Relaxed structures from a DFT study of the Si-terminated fluorite NiSi2(111) / 8 Cl atoms per nm² / Si-terminated fluorite NiSi2(111) junction

They can include metastable forms and reference structures, such as a clean host or a free molecule. Learned potentials proposed many of the starting structures, and made any amorphous part.

The stack (Cl5Ni40Si80), relaxed in r2SCAN under constraints:
125
Lattice="6.5966 0 0 -3.2983 9.5214 0 0 0 43" pbc="T T F"
Si 2.199 0 6.5
Si 5.497 1.904 6.5
Si 2.199 3.809 6.5
Si -1.099 5.713 6.5
Si 2.199 7.617 6.5
Ni 0 0 7.277
Ni 3.298 1.904 7.277
Ni 0 3.809 7.277
Ni 3.298 5.713 7.277
Ni 0 7.617 7.277
Si 4.398 0 8.055
Si 1.099 1.904 8.055
Si 4.398 3.809 8.055
Si 1.099 5.713 8.055
Si -2.199 7.617 8.055
Si 0 0 9.61
Si 3.298 1.904 9.61
Si 0 3.809 9.61
Si 3.298 5.713 9.61
Si 0 7.617 9.61
Ni 4.398 0 10.387
Ni 1.099 1.904 10.387
Ni 4.398 3.809 10.387
Ni 1.099 5.713 10.387
Ni -2.199 7.617 10.387
Si 2.199 0 11.165
Si 5.497 1.904 11.165
Si 2.199 3.809 11.165
Si -1.099 5.713 11.165
Si 2.199 7.617 11.165
Si 4.4 0.002 12.726
Si 1.101 1.906 12.721
Si 4.4 3.811 12.726
Si 1.106 5.715 12.73
Si -2.192 7.619 12.731
Ni 2.201 0.007 13.482
Ni 5.5 1.906 13.479
Ni 2.201 3.805 13.482
Ni -1.093 5.71 13.48
Ni 2.205 7.624 13.48
Si 0.004 0.001 14.287
Si 3.303 1.906 14.295
Si 0.004 3.811 14.286
Si 3.302 5.715 14.28
Si 0.003 7.618 14.28
Si 2.208 0.005 15.881
Si 5.496 1.91 15.859
Si 2.209 3.815 15.881
Si -1.082 5.719 15.905
Si 2.216 7.622 15.905
Ni 0.008 0.015 16.548
Ni 0.009 3.804 16.548
Ni 3.311 5.713 16.524
Ni 0.013 7.628 16.525
Ni 3.308 1.909 16.576
Si 1.097 1.908 17.283
Si 4.401 3.83 17.301
Si 1.103 9.505 17.301
Si 1.115 5.722 17.378
Si -2.184 7.614 17.378
Cl 1.074 5.676 19.45
Cl -2.224 7.66 19.45
Cl 1.113 1.909 20.828
Cl 4.393 3.847 20.829
Cl 1.094 9.49 20.83
Si 4.396 0.014 22.905
Si 1.077 1.909 22.903
Si 4.396 3.803 22.905
Si 1.101 5.71 22.989
Si -2.198 7.629 22.989
Ni -1.105 5.719 23.742
Ni 2.194 7.617 23.742
Ni 5.491 1.907 23.794
Ni 2.189 3.819 23.765
Ni -1.108 9.517 23.765
Si 3.287 1.907 24.342
Si 6.586 0.004 24.39
Si -0.011 3.809 24.39
Si 3.296 5.714 24.412
Si -0.002 7.62 24.413
Si 2.201 0.004 26.009
Si 5.501 1.91 26.021
Si 2.2 3.816 26.009
Si -1.101 5.716 26.001
Si 2.197 7.625 26.001
Ni 3.297 1.91 26.814
Ni 0.002 3.82 26.822
Ni 3.3 5.723 26.816
Ni 0.002 7.617 26.816
Ni -3.296 9.52 26.822
Si 4.397 0.005 27.552
Si 1.099 1.91 27.55
Si 4.397 3.813 27.553
Si 1.103 5.718 27.564
Si -2.195 7.622 27.563
Si 0.006 0.006 29.126
Si 3.305 1.911 29.126
Si 0.006 3.815 29.126
Si 3.305 5.719 29.126
Si 0.006 7.623 29.126
Ni 4.404 0.006 29.903
Ni 1.106 1.911 29.903
Ni 4.404 3.815 29.903
Ni 1.106 5.719 29.903
Ni -2.192 7.623 29.903
Si 2.205 0.006 30.68
Si 5.504 1.911 30.68
Si 2.205 3.815 30.68
Si -1.093 5.719 30.68
Si 2.205 7.623 30.68
Si 4.404 0.006 32.235
Si 1.106 1.911 32.235
Si 4.404 3.815 32.235
Si 1.106 5.719 32.235
Si -2.192 7.623 32.235
Ni 2.205 0.006 33.013
Ni 5.504 1.911 33.013
Ni 2.205 3.815 33.013
Ni -1.093 5.719 33.013
Ni 2.205 7.623 33.013
Si 0.006 0.006 33.79
Si 3.305 1.911 33.79
Si 0.006 3.815 33.79
Si 3.305 5.719 33.79
Si 0.006 7.623 33.79

The stack (Cl5Ni40Si80), relaxed in r2SCAN under constraints:
125
Lattice="6.5966 0 0 -3.2983 9.5214 0 0 0 43" pbc="T T F"
Si 2.199 0 6.5
Si 5.497 1.904 6.5
Si 2.199 3.809 6.5
Si -1.099 5.713 6.5
Si 2.199 7.617 6.5
Ni 0 0 7.277
Ni 3.298 1.904 7.277
Ni 0 3.809 7.277
Ni 3.298 5.713 7.277
Ni 0 7.617 7.277
Si 4.398 0 8.055
Si 1.099 1.904 8.055
Si 4.398 3.809 8.055
Si 1.099 5.713 8.055
Si -2.199 7.617 8.055
Si 0 0 9.61
Si 3.298 1.904 9.61
Si 0 3.809 9.61
Si 3.298 5.713 9.61
Si 0 7.617 9.61
Ni 4.398 0 10.387
Ni 1.099 1.904 10.387
Ni 4.398 3.809 10.387
Ni 1.099 5.713 10.387
Ni -2.199 7.617 10.387
Si 2.199 0 11.165
Si 5.497 1.904 11.165
Si 2.199 3.809 11.165
Si -1.099 5.713 11.165
Si 2.199 7.617 11.165
Si 4.398 0 12.729
Si 1.104 1.904 12.739
Si 4.403 3.808 12.746
Si 1.105 5.714 12.746
Si -2.194 7.619 12.739
Ni 2.203 0 13.469
Ni 5.501 1.896 13.46
Ni 2.204 3.808 13.469
Ni -1.095 5.714 13.469
Ni 2.203 7.626 13.46
Si 0.011 0 14.281
Si 3.305 1.904 14.278
Si 0.002 3.802 14.261
Si 3.301 5.72 14.262
Si 0.007 7.617 14.277
Si 2.205 0.003 15.901
Si 5.506 1.906 15.894
Si 2.21 3.811 15.945
Si -1.089 5.716 15.946
Si 2.208 7.621 15.893
Ni 0.007 0.002 16.522
Ni 3.309 1.903 16.519
Ni 0.007 3.806 16.487
Ni 3.305 5.72 16.488
Ni 0.011 7.623 16.519
Si 4.406 0.001 17.314
Si 1.103 1.907 17.382
Si 4.411 3.813 17.377
Si 1.113 5.711 17.377
Si -2.194 7.618 17.383
Cl 1.105 1.903 19.459
Cl 4.404 3.815 19.453
Cl 1.106 5.713 19.452
Cl -2.192 7.627 19.46
Cl 1.126 9.513 20.878
Si 1.112 9.511 22.947
Si 1.111 1.883 23.005
Si 4.422 3.79 23.019
Si 1.123 5.711 23.019
Si -2.187 7.618 23.005
Ni 2.216 3.8 23.726
Ni -1.082 5.697 23.726
Ni 5.515 1.899 23.758
Ni 2.217 7.598 23.758
Ni -1.087 9.509 23.762
Si 3.31 1.892 24.416
Si 0.023 3.797 24.437
Si 3.321 5.699 24.437
Si 0.012 7.604 24.416
Si -3.285 9.509 24.421
Si 5.515 1.895 26.02
Si 2.218 3.801 26.01
Si -1.08 5.704 26.009
Si 2.217 7.609 26.02
Si -1.081 9.513 26.022
Ni 3.318 1.9 26.81
Ni 0.021 3.801 26.812
Ni 3.319 5.702 26.812
Ni 0.02 7.604 26.81
Ni -3.282 9.513 26.815
Si 1.119 1.895 27.578
Si 4.418 3.8 27.582
Si 1.12 5.704 27.581
Si -2.179 7.608 27.577
Si 1.115 9.513 27.577
Si 3.321 1.898 29.136
Si 0.023 3.802 29.136
Si 3.321 5.706 29.136
Si 0.023 7.61 29.136
Si -3.276 9.515 29.136
Ni 1.122 1.898 29.913
Ni 4.421 3.802 29.913
Ni 1.122 5.706 29.913
Ni -2.176 7.61 29.913
Ni 1.122 9.515 29.913
Si 5.52 1.898 30.691
Si 2.222 3.802 30.691
Si -1.077 5.706 30.691
Si 2.222 7.61 30.691
Si -1.077 9.515 30.691
Si 1.122 1.898 32.246
Si 4.421 3.802 32.246
Si 1.122 5.706 32.246
Si -2.176 7.61 32.246
Si 1.122 9.515 32.246
Ni 5.52 1.898 33.023
Ni 2.222 3.802 33.023
Ni -1.077 5.706 33.023
Ni 2.222 7.61 33.023
Ni -1.077 9.515 33.023
Si 3.321 1.898 33.801
Si 0.023 3.802 33.801
Si 3.321 5.706 33.801
Si 0.023 7.61 33.801
Si -3.276 9.515 33.801

The stack (Cl5Ni40Si80), relaxed in r2SCAN under constraints:
125
Lattice="6.5966 0 0 -3.2983 9.5214 0 0 0 43" pbc="T T F"
Si 2.199 0 6.5
Si 5.497 1.904 6.5
Si 2.199 3.809 6.5
Si -1.099 5.713 6.5
Si 2.199 7.617 6.5
Ni 0 0 7.277
Ni 3.298 1.904 7.277
Ni 0 3.809 7.277
Ni 3.298 5.713 7.277
Ni 0 7.617 7.277
Si 4.398 0 8.055
Si 1.099 1.904 8.055
Si 4.398 3.809 8.055
Si 1.099 5.713 8.055
Si -2.199 7.617 8.055
Si 0 0 9.61
Si 3.298 1.904 9.61
Si 0 3.809 9.61
Si 3.298 5.713 9.61
Si 0 7.617 9.61
Ni 4.398 0 10.387
Ni 1.099 1.904 10.387
Ni 4.398 3.809 10.387
Ni 1.099 5.713 10.387
Ni -2.199 7.617 10.387
Si 2.199 0 11.165
Si 5.497 1.904 11.165
Si 2.199 3.809 11.165
Si -1.099 5.713 11.165
Si 2.199 7.617 11.165
Si 4.4 0.002 12.727
Si 1.102 1.906 12.726
Si 4.405 3.81 12.737
Si 1.106 5.714 12.74
Si -2.192 7.618 12.738
Ni 2.203 0.007 13.474
Ni 5.502 1.9 13.474
Ni 2.204 3.803 13.468
Ni -1.091 5.714 13.476
Ni 2.203 7.625 13.468
Si 3.307 1.908 14.289
Si 0.006 3.808 14.281
Si 3.302 5.714 14.269
Si 0.005 7.62 14.281
Si -3.29 9.52 14.289
Si 2.208 0.003 15.877
Si 5.506 1.91 15.877
Si 2.216 3.815 15.9
Si -1.081 5.717 15.947
Si 2.216 7.62 15.899
Ni 0.012 0.007 16.547
Ni 3.311 1.905 16.548
Ni 0.017 3.805 16.524
Ni 3.311 5.717 16.496
Ni 0.016 7.629 16.525
Si 1.105 1.914 17.301
Si 1.105 9.516 17.301
Si 4.406 3.821 17.384
Si 1.129 5.715 17.386
Si -2.19 7.61 17.384
Cl 4.41 3.776 19.459
Cl 1.092 5.715 19.461
Cl -2.186 7.654 19.459
Cl 1.139 1.95 20.843
Cl 1.139 9.488 20.843
Si 4.398 0.012 22.914
Si 1.1 1.903 22.914
Si 4.41 3.795 22.991
Si 1.119 5.718 23.009
Si -2.187 7.642 22.99
Ni 2.206 3.822 23.744
Ni -1.093 5.716 23.716
Ni 2.207 7.611 23.744
Ni 5.5 1.913 23.768
Ni -1.096 9.519 23.768
Si -0.002 0.003 24.387
Si 3.296 1.907 24.387
Si 0.006 3.811 24.41
Si 3.316 5.715 24.432
Si 0.007 7.62 24.41
Si 2.212 0.008 26.012
Si 5.51 1.911 26.012
Si 2.211 3.815 26.005
Si -1.088 5.72 25.996
Si 2.211 7.625 26.005
Ni 0.01 0.002 26.811
Ni 3.308 1.916 26.812
Ni 0.014 3.821 26.81
Ni 3.312 5.72 26.812
Ni 0.014 7.619 26.81
Si 4.407 0.008 27.561
Si 1.109 1.911 27.561
Si 4.412 3.815 27.566
Si 1.114 5.72 27.57
Si -2.185 7.624 27.565
Si 0.017 0.009 29.127
Si 3.315 1.914 29.127
Si 0.017 3.818 29.127
Si 3.315 5.722 29.127
Si 0.017 7.626 29.127
Ni 4.414 0.009 29.904
Ni 1.116 1.914 29.904
Ni 4.414 3.818 29.904
Ni 1.116 5.722 29.904
Ni -2.182 7.626 29.904
Si 2.216 0.009 30.681
Si 5.514 1.914 30.681
Si 2.216 3.818 30.681
Si -1.083 5.722 30.681
Si 2.216 7.626 30.681
Si 4.414 0.009 32.236
Si 1.116 1.914 32.236
Si 4.414 3.818 32.236
Si 1.116 5.722 32.236
Si -2.182 7.626 32.236
Ni 2.216 0.009 33.014
Ni 5.514 1.914 33.014
Ni 2.216 3.818 33.014
Ni -1.083 5.722 33.014
Ni 2.216 7.626 33.014
Si 0.017 0.009 33.791
Si 3.315 1.914 33.791
Si 0.017 3.818 33.791
Si 3.315 5.722 33.791
Si 0.017 7.626 33.791

The stack (Cl5Ni40Si80), relaxed in r2SCAN under constraints:
125
Lattice="6.5966 0 0 -3.2983 9.5214 0 0 0 43" pbc="T T F"
Si 2.199 0 6.5
Si 5.497 1.904 6.5
Si 2.199 3.809 6.5
Si -1.099 5.713 6.5
Si 2.199 7.617 6.5
Ni 0 0 7.277
Ni 3.298 1.904 7.277
Ni 0 3.809 7.277
Ni 3.298 5.713 7.277
Ni 0 7.617 7.277
Si 4.398 0 8.055
Si 1.099 1.904 8.055
Si 4.398 3.809 8.055
Si 1.099 5.713 8.055
Si -2.199 7.617 8.055
Si 0 0 9.61
Si 3.298 1.904 9.61
Si 0 3.809 9.61
Si 3.298 5.713 9.61
Si 0 7.617 9.61
Ni 4.398 0 10.387
Ni 1.099 1.904 10.387
Ni 4.398 3.809 10.387
Ni 1.099 5.713 10.387
Ni -2.199 7.617 10.387
Si 2.199 0 11.165
Si 5.497 1.904 11.165
Si 2.199 3.809 11.165
Si -1.099 5.713 11.165
Si 2.199 7.617 11.165
Si 4.405 0.002 12.728
Si 1.103 1.906 12.728
Si 4.405 3.81 12.728
Si 1.101 5.713 12.725
Si -2.197 7.62 12.724
Ni 2.204 0.001 13.474
Ni 5.502 1.906 13.486
Ni 2.204 3.811 13.474
Ni -1.096 5.718 13.482
Ni 2.202 7.615 13.481
Si 3.304 1.905 14.28
Si 0.006 3.812 14.287
Si 3.304 5.711 14.288
Si 0.006 7.622 14.288
Si -3.292 9.52 14.287
Si 2.206 0.005 15.873
Si 5.506 1.91 15.915
Si 2.206 3.814 15.873
Si -1.096 5.714 15.882
Si 2.203 7.627 15.882
Ni 0.011 0.002 16.546
Ni 3.3 1.909 16.524
Ni 0.011 3.816 16.546
Ni 3.302 5.721 16.548
Ni 0.004 7.618 16.548
Si 1.124 1.907 17.308
Si 1.106 5.715 17.295
Si -2.192 7.62 17.296
Si 4.402 0.006 17.374
Si 4.402 3.809 17.374
Cl 4.429 3.835 19.446
Cl 1.13 9.502 19.446
Cl 1.106 1.914 20.816
Cl 1.129 5.712 20.807
Cl -2.169 7.638 20.807
Si 1.124 1.915 22.892
Si 1.116 5.726 22.884
Si -2.182 7.626 22.884
Si 4.411 0.001 22.96
Si 4.41 3.83 22.96
Ni 2.222 0.012 23.749
Ni 5.513 1.913 23.726
Ni 2.222 3.815 23.749
Ni -1.082 5.721 23.749
Ni 2.216 7.627 23.749
Si 0.02 0.009 24.362
Si 3.32 1.913 24.403
Si 0.02 3.817 24.362
Si 3.315 5.723 24.376
Si 0.016 7.624 24.375
Si 2.215 0.014 25.992
Si 5.514 1.917 25.984
Si 2.214 3.819 25.991
Si -1.082 5.731 25.991
Si 2.216 7.623 25.991
Ni 0.019 0.012 26.797
Ni 3.316 1.916 26.809
Ni 0.019 3.82 26.798
Ni 3.316 5.719 26.807
Ni 0.018 7.634 26.807
Si 4.418 0.012 27.544
Si 1.116 1.916 27.541
Si 4.418 3.819 27.544
Si 1.117 5.725 27.54
Si -2.182 7.628 27.54
Si 0.022 0.013 29.111
Si 3.32 1.917 29.111
Si 0.022 3.821 29.111
Si 3.32 5.725 29.111
Si 0.022 7.63 29.111
Ni 4.419 0.013 29.888
Ni 1.121 1.917 29.888
Ni 4.419 3.821 29.888
Ni 1.121 5.725 29.888
Ni -2.177 7.63 29.888
Si 2.221 0.013 30.665
Si 5.519 1.917 30.665
Si 2.221 3.821 30.665
Si -1.078 5.725 30.665
Si 2.221 7.63 30.665
Si 4.419 0.013 32.22
Si 1.121 1.917 32.22
Si 4.419 3.821 32.22
Si 1.121 5.725 32.22
Si -2.177 7.63 32.22
Ni 2.221 0.013 32.998
Ni 5.519 1.917 32.998
Ni 2.221 3.821 32.998
Ni -1.078 5.725 32.998
Ni 2.221 7.63 32.998
Si 0.022 0.013 33.775
Si 3.32 1.917 33.775
Si 0.022 3.821 33.775
Si 3.32 5.725 33.775
Si 0.022 7.63 33.775

The stack (Cl5Ni40Si80), relaxed in r2SCAN under constraints:
125
Lattice="6.5966 0 0 -3.2983 9.5214 0 0 0 43" pbc="T T F"
Si 2.199 0 6.5
Si 5.497 1.904 6.5
Si 2.199 3.809 6.5
Si -1.099 5.713 6.5
Si 2.199 7.617 6.5
Ni 0 0 7.277
Ni 3.298 1.904 7.277
Ni 0 3.809 7.277
Ni 3.298 5.713 7.277
Ni 0 7.617 7.277
Si 4.398 0 8.055
Si 1.099 1.904 8.055
Si 4.398 3.809 8.055
Si 1.099 5.713 8.055
Si -2.199 7.617 8.055
Si 0 0 9.61
Si 3.298 1.904 9.61
Si 0 3.809 9.61
Si 3.298 5.713 9.61
Si 0 7.617 9.61
Ni 4.398 0 10.387
Ni 1.099 1.904 10.387
Ni 4.398 3.809 10.387
Ni 1.099 5.713 10.387
Ni -2.199 7.617 10.387
Si 2.199 0 11.165
Si 5.497 1.904 11.165
Si 2.199 3.809 11.165
Si -1.099 5.713 11.165
Si 2.199 7.617 11.165
Si 4.399 0.002 12.731
Si 1.104 1.905 12.734
Si 4.399 3.808 12.732
Si 1.104 5.714 12.735
Si -2.194 7.618 12.735
Ni 2.202 0 13.477
Ni 5.501 1.905 13.466
Ni 2.202 3.809 13.478
Ni -1.096 5.708 13.468
Ni 2.203 7.623 13.468
Si 0.006 0.002 14.284
Si 3.302 1.904 14.291
Si 0.005 3.807 14.283
Si 3.302 5.719 14.284
Si 0.004 7.611 14.283
Si 2.2 0.004 15.913
Si 5.497 1.908 15.872
Si 2.2 3.812 15.913
Si -1.095 5.718 15.9
Si 2.204 7.619 15.899
Ni -0.002 0.005 16.525
Ni 3.304 1.907 16.548
Ni -0.002 3.809 16.525
Ni 3.302 5.715 16.525
Ni 0.004 7.621 16.525
Si 4.406 3.82 17.315
Si 1.108 9.512 17.315
Si 1.096 1.906 17.383
Si 1.104 5.716 17.391
Si -2.195 7.616 17.391
Cl 1.113 1.906 19.459
Cl 1.091 5.703 19.467
Cl -2.207 7.63 19.467
Cl 4.382 3.833 20.822
Cl 1.083 9.5 20.822
Si 4.407 0.005 22.895
Si 4.407 3.808 22.895
Si 1.088 1.906 22.961
Si 1.105 5.714 22.973
Si -2.192 7.62 22.973
Ni 5.509 1.904 23.744
Ni 2.201 3.811 23.722
Ni -1.09 5.716 23.721
Ni 2.208 7.614 23.721
Ni -1.097 9.519 23.722
Si 3.303 1.904 24.353
Si 0.006 3.808 24.395
Si 3.308 5.708 24.387
Si 0.01 7.62 24.387
Si -3.292 9.52 24.395
Si 2.206 0.001 25.981
Si 5.504 1.908 25.988
Si 2.206 3.814 25.981
Si -1.093 5.713 25.98
Si 2.206 7.624 25.981
Ni 0.008 0.002 26.794
Ni 3.306 1.907 26.782
Ni 0.008 3.812 26.794
Ni 3.308 5.72 26.787
Ni 0.01 7.616 26.786
Si 4.404 0.003 27.54
Si 1.109 1.907 27.54
Si 4.404 3.811 27.54
Si 1.11 5.714 27.544
Si -2.188 7.621 27.543
Si 0.013 0.004 29.103
Si 3.311 1.909 29.103
Si 0.013 3.813 29.103
Si 3.311 5.717 29.103
Si 0.013 7.622 29.103
Ni 4.411 0.004 29.881
Ni 1.112 1.909 29.881
Ni 4.411 3.813 29.881
Ni 1.112 5.717 29.881
Ni -2.186 7.622 29.881
Si 2.212 0.004 30.658
Si 5.51 1.909 30.658
Si 2.212 3.813 30.658
Si -1.086 5.717 30.658
Si 2.212 7.622 30.658
Si 4.411 0.004 32.213
Si 1.112 1.909 32.213
Si 4.411 3.813 32.213
Si 1.112 5.717 32.213
Si -2.186 7.622 32.213
Ni 2.212 0.004 32.991
Ni 5.51 1.909 32.991
Ni 2.212 3.813 32.991
Ni -1.086 5.717 32.991
Ni 2.212 7.622 32.991
Si 0.013 0.004 33.768
Si 3.311 1.909 33.768
Si 0.013 3.813 33.768
Si 3.311 5.717 33.768
Si 0.013 7.622 33.768

The stack (Cl5Ni41Si82), relaxed in r2SCAN under constraints:
128
Lattice="6.5966 0 0 -3.2983 9.5214 0 0 0 43" pbc="T T F"
Si 2.199 0 6.5
Si 5.497 1.904 6.5
Si 2.199 3.809 6.5
Si -1.099 5.713 6.5
Si 2.199 7.617 6.5
Ni 0 0 7.277
Ni 3.298 1.904 7.277
Ni 0 3.809 7.277
Ni 3.298 5.713 7.277
Ni 0 7.617 7.277
Si 4.398 0 8.055
Si 1.099 1.904 8.055
Si 4.398 3.809 8.055
Si 1.099 5.713 8.055
Si -2.199 7.617 8.055
Si 0 0 9.61
Si 3.298 1.904 9.61
Si 0 3.809 9.61
Si 3.298 5.713 9.61
Si 0 7.617 9.61
Ni 4.398 0 10.387
Ni 1.099 1.904 10.387
Ni 4.398 3.809 10.387
Ni 1.099 5.713 10.387
Ni -2.199 7.617 10.387
Si 2.199 0 11.165
Si 5.497 1.904 11.165
Si 2.199 3.809 11.165
Si -1.099 5.713 11.165
Si 2.199 7.617 11.165
Si 4.4 0.009 12.722
Si 1.111 1.911 12.721
Si 4.414 3.807 12.727
Si 1.107 5.717 12.741
Si -2.197 7.613 12.721
Ni 5.523 1.905 13.474
Ni 2.22 3.814 13.491
Ni -1.104 5.7 13.503
Ni 2.209 7.643 13.475
Ni -1.109 9.518 13.464
Si 3.322 1.893 14.236
Si 0.004 0.027 14.33
Si 0.031 3.799 14.294
Si 3.284 5.73 14.295
Si -0.004 7.612 14.262
Si 2.19 7.682 15.842
Si -1.116 9.508 15.829
Si 5.501 1.941 15.904
Si 2.277 3.798 15.917
Si -1.153 5.665 15.885
Ni 3.341 1.771 16.468
Ni 0.081 3.778 16.548
Ni -0.03 7.618 16.508
Ni 0.017 0.027 16.631
Ni 3.189 5.819 16.559
Si 1.114 9.463 17.322
Si 1.13 1.906 17.399
Ni 4.332 3.826 17.447
Si 1.04 5.774 17.361
Si -2.164 7.673 17.395
Si 3.088 2.429 18.627
Si -0.463 4.495 18.697
Si 4.085 5.713 18.703
Cl 3.406 1.592 20.475
Cl 0.063 3.682 20.516
Cl 3.108 5.862 20.508
Cl -0.06 7.423 22.012
Cl 3.249 9.436 22.019
Si -0.015 7.466 24.085
Si 3.285 9.36 24.088
Si 3.273 1.728 24.174
Si -0.033 3.652 24.194
Si 3.274 5.575 24.172
Ni 5.476 1.759 24.924
Ni 2.179 3.654 24.895
Ni -1.119 5.549 24.922
Ni 2.183 7.458 24.941
Ni -1.116 9.371 24.945
Si 1.08 1.748 25.591
Si 4.367 3.655 25.614
Si 1.081 5.56 25.59
Si -2.21 7.463 25.566
Si 1.088 9.366 25.567
Si 5.472 1.743 27.186
Si 2.174 3.648 27.178
Si -1.124 5.553 27.185
Si 2.173 7.458 27.188
Si -1.125 9.359 27.191
Ni 1.072 1.748 27.989
Ni 4.371 3.648 27.992
Ni 1.073 5.547 27.989
Ni -2.223 7.451 27.992
Ni 1.076 9.365 27.991
Si 3.271 1.743 28.746
Si 3.271 5.552 28.747
Si -0.023 7.457 28.742
Si 3.276 9.36 28.742
Si -0.027 3.648 28.751
Si 1.07 1.739 30.308
Si 4.369 3.643 30.308
Si 1.07 5.548 30.308
Si -2.228 7.452 30.308
Si 1.07 9.356 30.308
Ni 3.269 1.739 31.086
Ni -0.029 3.643 31.086
Ni 3.269 5.548 31.086
Ni -0.029 7.452 31.086
Ni 3.269 9.356 31.086
Si 5.468 1.739 31.863
Si 2.17 3.643 31.863
Si -1.129 5.548 31.863
Si 2.17 7.452 31.863
Si -1.129 9.356 31.863
Si 3.269 1.739 33.418
Si -0.029 3.643 33.418
Si 3.269 5.548 33.418
Si -0.029 7.452 33.418
Si 3.269 9.356 33.418
Ni 5.468 1.739 34.195
Ni 2.17 3.643 34.195
Ni -1.129 5.548 34.195
Ni 2.17 7.452 34.195
Ni -1.129 9.356 34.195
Si 1.07 1.739 34.973
Si 4.369 3.643 34.973
Si 1.07 5.548 34.973
Si -2.228 7.452 34.973
Si 1.07 9.356 34.973

The stack (Cl5Ni39Si78), relaxed in r2SCAN under constraints:
122
Lattice="6.5966 0 0 -3.2983 9.5214 0 0 0 43" pbc="T T F"
Si 2.199 0 6.5
Si 5.497 1.904 6.5
Si 2.199 3.809 6.5
Si -1.099 5.713 6.5
Si 2.199 7.617 6.5
Ni 0 0 7.277
Ni 3.298 1.904 7.277
Ni 0 3.809 7.277
Ni 3.298 5.713 7.277
Ni 0 7.617 7.277
Si 4.398 0 8.055
Si 1.099 1.904 8.055
Si 4.398 3.809 8.055
Si 1.099 5.713 8.055
Si -2.199 7.617 8.055
Si 0 0 9.61
Si 3.298 1.904 9.61
Si 0 3.809 9.61
Si 3.298 5.713 9.61
Si 0 7.617 9.61
Ni 4.398 0 10.387
Ni 1.099 1.904 10.387
Ni 4.398 3.809 10.387
Ni 1.099 5.713 10.387
Ni -2.199 7.617 10.387
Si 2.199 0 11.165
Si 5.497 1.904 11.165
Si 2.199 3.809 11.165
Si -1.099 5.713 11.165
Si 2.199 7.617 11.165
Si 1.114 1.913 12.74
Si 4.396 3.81 12.725
Si 1.109 5.713 12.712
Si -2.2 7.616 12.725
Si 1.114 9.514 12.738
Ni -1.089 5.713 13.412
Ni 2.22 0 13.475
Ni 5.517 1.905 13.475
Ni 2.204 3.842 13.512
Ni 2.203 7.587 13.507
Si 0.019 -0.001 14.267
Si 3.317 1.906 14.268
Si -0.029 3.836 14.286
Si -0.027 7.59 14.284
Si 3.33 5.715 14.491
Si -1.203 5.71 15.807
Si 5.419 1.957 15.911
Si 2.18 3.801 15.889
Si 2.183 7.614 15.883
Si -1.176 9.459 15.913
Ni 6.515 0.002 16.478
Ni 3.216 1.893 16.479
Ni -0.044 3.855 16.506
Ni -0.039 7.561 16.504
Si 1.31 5.706 17.117
Si 4.326 0 17.256
Si 1.025 1.897 17.258
Cl 2.185 5.717 18.99
Cl 5.748 0.027 20.344
Cl 2.45 1.918 20.344
Cl -0.889 3.813 20.312
Cl -0.889 7.654 20.311
Si 5.729 0.022 22.419
Si 2.431 1.923 22.42
Si -0.878 3.827 22.39
Si -0.878 7.639 22.389
Si 2.422 5.733 22.466
Ni 1.326 0.016 23.299
Ni 4.624 1.931 23.299
Ni 1.326 3.835 23.262
Ni -1.974 5.734 23.251
Ni 1.326 7.633 23.262
Si 3.527 0.019 23.839
Si 0.229 1.928 23.838
Si 3.526 3.833 23.888
Si 0.222 5.735 23.88
Si 3.525 7.636 23.887
Si 1.32 0.011 25.524
Si 4.618 1.931 25.524
Si 1.324 3.829 25.503
Si -1.97 5.731 25.495
Si 1.323 7.634 25.503
Ni 3.522 0.018 26.311
Ni 0.224 1.924 26.311
Ni 3.52 3.837 26.32
Ni 0.221 5.732 26.312
Ni 3.52 7.626 26.319
Si 5.721 0.017 27.035
Si 2.423 1.925 27.035
Si -0.877 3.83 27.042
Si -0.877 7.635 27.042
Si 2.417 5.732 27.052
Si 3.518 0.019 28.615
Si 0.219 1.923 28.615
Si 3.518 3.827 28.615
Si 0.219 5.731 28.615
Si 3.518 7.636 28.615
Ni 5.716 0.019 29.393
Ni 2.418 1.923 29.393
Ni -0.88 3.827 29.393
Ni 2.418 5.731 29.393
Ni -0.88 7.636 29.393
Si 1.319 0.019 30.17
Si 4.617 1.923 30.17
Si 1.319 3.827 30.17
Si -1.98 5.731 30.17
Si 1.319 7.636 30.17
Si 5.716 0.019 31.725
Si 2.418 1.923 31.725
Si -0.88 3.827 31.725
Si 2.418 5.731 31.725
Si -0.88 7.636 31.725
Ni 1.319 0.019 32.502
Ni 4.617 1.923 32.502
Ni 1.319 3.827 32.502
Ni -1.98 5.731 32.502
Ni 1.319 7.636 32.502
Si 3.518 0.019 33.28
Si 0.219 1.923 33.28
Si 3.518 3.827 33.28
Si 0.219 5.731 33.28
Si 3.518 7.636 33.28
